Relaxed structures from a DFT study of CoSi2 (Fm-3m); fluorite-type structure, in biaxial tension in (110)

They can include metastable forms, forms that only their symmetry keeps from distorting, and reference structures, such as a clean host or a free molecule. Many lattices were held, and may come from another functional.

The crystal (CoSi2), relaxed in r2SCAN with its biaxial tensile strain held at 0.8% and its other strains free:
{"group": "Immm", "cell": {"a": 3.73, "b": 3.787, "c": 5.355}, "sites": [["Co", "2a", 0, 0, 0], ["Si", "4j", 0, 0.5, 0.2476]]}

The crystal (CoSi2), relaxed in r2SCAN with its biaxial tensile strain held at 2% and its other strains free:
{"group": "Immm", "cell": {"a": 3.685, "b": 3.832, "c": 5.419}, "sites": [["Co", "2a", 0, 0, 0], ["Si", "4j", 0, 0.5, 0.2436]]}

The crystal (CoSi2), relaxed in r2SCAN with its biaxial tensile strain held at 4% and its other strains free:
{"group": "Immm", "cell": {"a": 3.597, "b": 3.907, "c": 5.525}, "sites": [["Co", "2a", 0, 0, 0], ["Si", "4j", 0, 0.5, 0.2361]]}

The crystal (CoSi2), relaxed in r2SCAN with its biaxial tensile strain held at 6% and its other strains free:
{"group": "Immm", "cell": {"a": 3.501, "b": 3.982, "c": 5.632}, "sites": [["Co", "2a", 0, 0, 0], ["Si", "4j", 0, 0.5, 0.229]]}

The crystal (CoSi2), relaxed in r2SCAN with its biaxial tensile strain held at 8% and its other strains free:
{"group": "Immm", "cell": {"a": 3.396, "b": 4.057, "c": 5.738}, "sites": [["Co", "2a", 0, 0, 0], ["Si", "4j", 0, 0.5, 0.2232]]}

The crystal (CoSi2), relaxed in r2SCAN with its biaxial tensile strain held at 10% and its other strains free:
{"group": "Immm", "cell": {"a": 3.32, "b": 4.132, "c": 5.844}, "sites": [["Co", "2a", 0, 0, 0], ["Si", "4j", 0, 0.5, 0.2195]]}

The crystal (CoSi2), relaxed in r2SCAN with its biaxial tensile strain held at 12% and its other strains free:
{"group": "Immm", "cell": {"a": 3.245, "b": 4.207, "c": 5.95}, "sites": [["Co", "2a", 0, 0, 0], ["Si", "4j", 0, 0.5, 0.2161]]}

The crystal (CoSi2), relaxed in r2SCAN with its biaxial tensile strain held at 14% and its other strains free:
{"group": "Immm", "cell": {"a": 3.16, "b": 4.283, "c": 6.057}, "sites": [["Co", "2a", 0, 0, 0], ["Si", "4j", 0, 0.5, 0.2131]]}

The crystal (CoSi2), relaxed in r2SCAN with its biaxial tensile strain held at 16% and its other strains free:
{"group": "Immm", "cell": {"a": 2.971, "b": 4.358, "c": 6.163}, "sites": [["Co", "2a", 0, 0, 0], ["Si", "4j", 0, 0.5, 0.2048]]}

The crystal (CoSi2), relaxed in r2SCAN with its biaxial tensile strain held at 15% and its other strains free:
{"group": "Immm", "cell": {"a": 3.065, "b": 4.32, "c": 6.11}, "sites": [["Co", "2a", 0, 0, 0], ["Si", "4j", 0, 0.5, 0.2088]]}

The crystal (CoSi2), relaxed in r2SCAN with its biaxial tensile strain held at 14.5% and its other strains free:
{"group": "Immm", "cell": {"a": 3.111, "b": 4.301, "c": 6.083}, "sites": [["Co", "2a", 0, 0, 0], ["Si", "4j", 0, 0.5, 0.211]]}

The crystal (CoSi2), relaxed in r2SCAN with its biaxial tensile strain held at 13.5% and its other strains free:
{"group": "Immm", "cell": {"a": 3.189, "b": 4.264, "c": 6.03}, "sites": [["Co", "2a", 0, 0, 0], ["Si", "4j", 0, 0.5, 0.2141]]}

The crystal (CoSi2), relaxed in r2SCAN with its biaxial tensile strain held at 13.75% and its other strains free:
{"group": "Immm", "cell": {"a": 3.175, "b": 4.273, "c": 6.043}, "sites": [["Co", "2a", 0, 0, 0], ["Si", "4j", 0, 0.5, 0.2136]]}

The crystal (CoSi2), relaxed in PBEsol with its biaxial tensile strain held at 0.8% and its other strains free:
{"group": "Immm", "cell": {"a": 3.73, "b": 3.788, "c": 5.357}, "sites": [["Co", "2a", 0, 0, 0], ["Si", "4j", 0, 0.5, 0.2476]]}

The crystal (CoSi2), relaxed in PBEsol with its biaxial tensile strain held at 2% and its other strains free:
{"group": "Immm", "cell": {"a": 3.683, "b": 3.833, "c": 5.421}, "sites": [["Co", "2a", 0, 0, 0], ["Si", "4j", 0, 0.5, 0.2436]]}

The crystal (CoSi2), relaxed in PBEsol with its biaxial tensile strain held at 4% and its other strains free:
{"group": "Immm", "cell": {"a": 3.59, "b": 3.908, "c": 5.527}, "sites": [["Co", "2a", 0, 0, 0], ["Si", "4j", 0, 0.5, 0.2362]]}

The crystal (CoSi2), relaxed in PBEsol with its biaxial tensile strain held at 6% and its other strains free:
{"group": "Immm", "cell": {"a": 3.486, "b": 3.984, "c": 5.634}, "sites": [["Co", "2a", 0, 0, 0], ["Si", "4j", 0, 0.5, 0.229]]}

The crystal (CoSi2), relaxed in PBEsol with its biaxial tensile strain held at 8% and its other strains free:
{"group": "Immm", "cell": {"a": 3.382, "b": 4.059, "c": 5.74}, "sites": [["Co", "2a", 0, 0, 0], ["Si", "4j", 0, 0.5, 0.2234]]}

The crystal (CoSi2), relaxed in PBEsol with its biaxial tensile strain held at 10% and its other strains free:
{"group": "Immm", "cell": {"a": 3.299, "b": 4.134, "c": 5.846}, "sites": [["Co", "2a", 0, 0, 0], ["Si", "4j", 0, 0.5, 0.2192]]}

The crystal (CoSi2), relaxed in PBEsol with its biaxial tensile strain held at 14% and its other strains free:
{"group": "Immm", "cell": {"a": 3.019, "b": 4.284, "c": 6.059}, "sites": [["Co", "2a", 0, 0, 0], ["Si", "4j", 0, 0.5, 0.2062]]}

The crystal (CoSi2), relaxed in PBEsol with its biaxial tensile strain held at 13% and its other strains free:
{"group": "Immm", "cell": {"a": 3.124, "b": 4.247, "c": 6.006}, "sites": [["Co", "2a", 0, 0, 0], ["Si", "4j", 0, 0.5, 0.2113]]}

The crystal (CoSi2), relaxed in PBEsol with its biaxial tensile strain held at 12.5% and its other strains free:
{"group": "Immm", "cell": {"a": 3.177, "b": 4.228, "c": 5.979}, "sites": [["Co", "2a", 0, 0, 0], ["Si", "4j", 0, 0.5, 0.2137]]}

The crystal (CoSi2), relaxed in PBEsol with its biaxial tensile strain held at 12% and its other strains free:
{"group": "Immm", "cell": {"a": 3.208, "b": 4.209, "c": 5.953}, "sites": [["Co", "2a", 0, 0, 0], ["Si", "4j", 0, 0.5, 0.215]]}

The crystal (CoSi2), relaxed in RPBE with its biaxial tensile strain held at 0.8% and its other strains free:
{"group": "Immm", "cell": {"a": 3.78, "b": 3.839, "c": 5.429}, "sites": [["Co", "2a", 0, 0, 0], ["Si", "4j", 0, 0.5, 0.2475]]}

The crystal (CoSi2), relaxed in RPBE with its biaxial tensile strain held at 2% and its other strains free:
{"group": "Immm", "cell": {"a": 3.734, "b": 3.885, "c": 5.494}, "sites": [["Co", "2a", 0, 0, 0], ["Si", "4j", 0, 0.5, 0.2434]]}

The crystal (CoSi2), relaxed in RPBE with its biaxial tensile strain held at 4% and its other strains free:
{"group": "Immm", "cell": {"a": 3.64, "b": 3.961, "c": 5.601}, "sites": [["Co", "2a", 0, 0, 0], ["Si", "4j", 0, 0.5, 0.2357]]}

The crystal (CoSi2), relaxed in RPBE with its biaxial tensile strain held at 6% and its other strains free:
{"group": "Immm", "cell": {"a": 3.538, "b": 4.037, "c": 5.709}, "sites": [["Co", "2a", 0, 0, 0], ["Si", "4j", 0, 0.5, 0.2285]]}

The crystal (CoSi2), relaxed in RPBE with its biaxial tensile strain held at 8% and its other strains free:
{"group": "Immm", "cell": {"a": 3.44, "b": 4.113, "c": 5.817}, "sites": [["Co", "2a", 0, 0, 0], ["Si", "4j", 0, 0.5, 0.223]]}

The crystal (CoSi2), relaxed in RPBE with its biaxial tensile strain held at 10% and its other strains free:
{"group": "Immm", "cell": {"a": 3.363, "b": 4.189, "c": 5.925}, "sites": [["Co", "2a", 0, 0, 0], ["Si", "4j", 0, 0.5, 0.2195]]}

The crystal (CoSi2), relaxed in RPBE with its biaxial tensile strain held at 12% and its other strains free:
{"group": "Immm", "cell": {"a": 3.272, "b": 4.265, "c": 6.032}, "sites": [["Co", "2a", 0, 0, 0], ["Si", "4j", 0, 0.5, 0.2152]]}

The crystal (CoSi2), relaxed in RPBE with its biaxial tensile strain held at 14% and its other strains free:
{"group": "Immm", "cell": {"a": 3.104, "b": 4.342, "c": 6.14}, "sites": [["Co", "2a", 0, 0, 0], ["Si", "4j", 0, 0.5, 0.2077]]}

The crystal (CoSi2), relaxed in RPBE with its biaxial tensile strain held at 13% and its other strains free:
{"group": "Immm", "cell": {"a": 3.214, "b": 4.304, "c": 6.086}, "sites": [["Co", "2a", 0, 0, 0], ["Si", "4j", 0, 0.5, 0.2128]]}

The crystal (CoSi2), relaxed in RPBE with its biaxial tensile strain held at 13.5% and its other strains free:
{"group": "Immm", "cell": {"a": 3.163, "b": 4.323, "c": 6.113}, "sites": [["Co", "2a", 0, 0, 0], ["Si", "4j", 0, 0.5, 0.2106]]}

The crystal (CoSi2), relaxed in RPBE with its biaxial tensile strain held at 13.25% and its other strains free:
{"group": "Immm", "cell": {"a": 3.188, "b": 4.313, "c": 6.1}, "sites": [["Co", "2a", 0, 0, 0], ["Si", "4j", 0, 0.5, 0.2117]]}

The crystal (CoSi2), relaxed in RPBE with its biaxial tensile strain held at 12.54% and its other strains free:
{"group": "Immm", "cell": {"a": 3.244, "b": 4.286, "c": 6.061}, "sites": [["Co", "2a", 0, 0, 0], ["Si", "4j", 0, 0.5, 0.2141]]}
